Relaxed surfaces of PtAs3Ca2InGa (P3m1)

Miller indices refer to the conventional cell with roughly a = 4.1 Å, c = 12.7 Å. A slab's termination, or an adsorbate's site, needn't be the most stable one. Unless it was free, the lattice is the bulk crystal's, which may come from another functional.

A (0001) slab (6 As, 4 Ca, 2 Ga, 2 In and 2 Pt atoms), relaxed in r2SCAN+rVV10 with the first 4 atoms held:
16
Lattice="4.1443 0 0 0 7.1781 0 0 0 25.1103" pbc="T T F"
As 2.072 1.196 12.451
Pt 0 2.393 12.461
As 0 4.785 12.451
Pt 2.072 5.982 12.461
Ga 0 4.974 7.036
Ga 2.072 1.145 8.093
As 0 2.468 8.298
As 2.072 5.977 8.431
Ca 2.072 3.633 10.42
Ca 0 7.138 10.449
Ca 0 0.059 14.508
Ca 2.072 3.539 14.518
As 0 2.326 16.404
As 2.072 6.216 16.584
In 0 4.76 17.043
In 2.072 1.451 18.205

A (10-10) slab (9 As, 6 Ca, 3 Ga, 3 In and 3 Pt atoms), relaxed in r2SCAN+rVV10 with the first 8 atoms held:
24
Lattice="4.1443 0 0 0 12.7151 0 0 0 26.9835" pbc="T T F"
As 2.072 0.141 12.295
In 2.072 5.29 12.295
Ga 2.072 7.915 12.295
Ca 0 2.211 13.492
Ca 0 10.821 13.492
Pt 2.072 0.151 14.688
As 2.072 4.09 14.688
As 2.072 8.864 14.688
Pt 2.072 12.456 7.761
As 0 0.334 8.607
Ca 2.072 2.326 10.011
Ca 2.072 10.709 10.072
Pt 0 0.229 11.011
As 0 4.065 11.138
As 0 8.89 11.238
Ga 0 7.939 15.849
In 0 5.266 15.921
As 0 0.178 16.01
Ca 2.072 10.837 16.833
Ca 2.072 2.216 16.88
As 0 9.138 18.225
As 0 3.79 18.416
Ga 2.072 7.86 18.503
In 2.072 5.309 18.804
